Relaxed surfaces of CeAgAs2 (P4/nmm)

Miller indices refer to the conventional cell with roughly a = 4.1 Å, c = 10.4 Å. A slab's termination, or an adsorbate's site, needn't be the most stable one. Unless it was free, the lattice is the bulk crystal's, which may come from another functional.

A (102) slab (6 Ag, 12 As and 6 Ce atoms, net moment 1.9 μB), relaxed in RPBE:
24
Lattice="4.1253 0 0 0 13.2548 0 0 0 23.6517" pbc="T T F"
Ag 1.031 11.243 7.84
As 1.031 4.47 7.964
Ce 1.031 1.556 8.209
As 1.031 8.569 8.237
As 3.094 12.786 8.77
Ce 3.094 6.594 9.238
As 3.094 3.544 9.369
Ag 3.094 9.961 9.355
Ag 1.031 8.755 11.009
As 1.031 2.08 11.142
Ce 1.031 12.227 11.133
As 1.031 5.962 11.41
As 3.094 10.276 12.241
As 3.094 0.903 12.51
Ce 3.094 4.011 12.519
Ag 3.094 7.483 12.642
Ag 1.031 6.277 14.297
As 1.031 12.695 14.283
Ce 1.031 9.644 14.414
As 1.031 3.453 14.882
Ce 3.094 1.427 15.443
As 3.094 7.669 15.414
As 3.094 11.768 15.687
Ag 3.094 4.996 15.811

A (102) slab with CH3 added as an adsorbate (12 Ag, 24 As, 1 C, 12 Ce and 3 H atoms, net moment 2.2 μB), relaxed in RPBE with the first 28 atoms held:
52
Lattice="8.2506 0 0 0 13.2548 0 0 0 23.6517" pbc="T T F"
Ag 1.031 11.243 6.59
Ag 5.157 11.243 6.59
As 1.031 4.47 6.714
As 5.157 4.47 6.714
Ce 1.031 1.556 6.959
Ce 5.157 1.556 6.959
As 1.031 8.569 6.987
As 5.157 8.569 6.987
As 3.094 12.786 7.52
As 7.219 12.786 7.52
Ce 3.094 6.594 7.988
Ce 7.219 6.594 7.988
As 3.094 3.544 8.119
As 7.219 3.544 8.119
Ag 3.094 9.961 8.105
Ag 7.219 9.961 8.105
Ag 1.031 8.755 9.759
Ag 5.157 8.755 9.759
As 1.031 2.08 9.892
As 5.157 2.08 9.892
Ce 1.031 12.227 9.883
Ce 5.157 12.227 9.883
As 1.031 5.962 10.16
As 5.157 5.962 10.16
As 3.094 10.276 10.991
As 7.219 10.276 10.991
Ce 3.094 4.011 11.269
Ce 7.219 4.011 11.269
As 3.133 0.94 11.252
As 7.126 0.896 11.316
Ag 3.11 7.486 11.394
Ag 7.195 7.483 11.396
As 5.337 12.807 12.891
Ag 1.033 6.277 13.016
Ag 5.149 6.308 13.112
As 1.02 12.718 13.059
Ce 1.019 9.637 13.167
Ce 5.123 9.721 13.179
As 5.161 3.515 13.446
As 1.057 3.389 13.676
As 3.08 7.685 14.158
As 7.21 7.701 14.153
Ce 3.311 1.323 14.338
Ce 7.091 1.494 14.373
As 7.261 11.789 14.371
Ag 3.056 4.975 14.542
Ag 7.267 4.999 14.533
As 2.697 11.643 14.58
C 5.108 1.255 16.255
H 4.562 0.33 16.537
H 4.536 2.122 16.653
H 6.01 1.22 16.902

A (102) slab (12 Ag, 24 As and 12 Ce atoms, net moment 7.4 μB), relaxed in RPBE with the first 28 atoms held:
48
Lattice="8.2506 0 0 0 13.2548 0 0 0 23.6517" pbc="T T F"
Ag 1.031 11.243 6.59
Ag 5.157 11.243 6.59
As 1.031 4.47 6.714
As 5.157 4.47 6.714
Ce 1.031 1.556 6.959
Ce 5.157 1.556 6.959
As 1.031 8.569 6.987
As 5.157 8.569 6.987
As 3.094 12.786 7.52
As 7.219 12.786 7.52
Ce 3.094 6.594 7.988
Ce 7.219 6.594 7.988
As 3.094 3.544 8.119
As 7.219 3.544 8.119
Ag 3.094 9.961 8.105
Ag 7.219 9.961 8.105
Ag 1.031 8.755 9.759
Ag 5.157 8.755 9.759
As 1.031 2.08 9.892
As 5.157 2.08 9.892
Ce 1.031 12.227 9.883
Ce 5.157 12.227 9.883
As 1.031 5.962 10.16
As 5.157 5.962 10.16
As 3.094 10.276 10.991
As 7.219 10.276 10.991
Ce 3.094 4.011 11.269
Ce 7.219 4.011 11.269
As 3.112 0.935 11.204
As 7.162 0.883 11.292
Ag 3.112 7.486 11.397
Ag 7.195 7.484 11.399
Ag 1.038 6.281 13.021
As 1.009 12.67 13.029
As 5.349 12.793 12.955
Ag 5.154 6.282 13.089
Ce 1.023 9.622 13.176
Ce 5.124 9.711 13.185
As 1.078 3.436 13.638
As 5.171 3.44 13.631
Ce 3.145 1.315 14.153
Ce 7.266 1.475 14.228
As 3.088 7.666 14.171
As 7.211 7.68 14.164
As 7.237 11.794 14.425
Ag 7.253 4.996 14.549
Ag 3.09 4.98 14.567
As 2.692 11.677 14.618
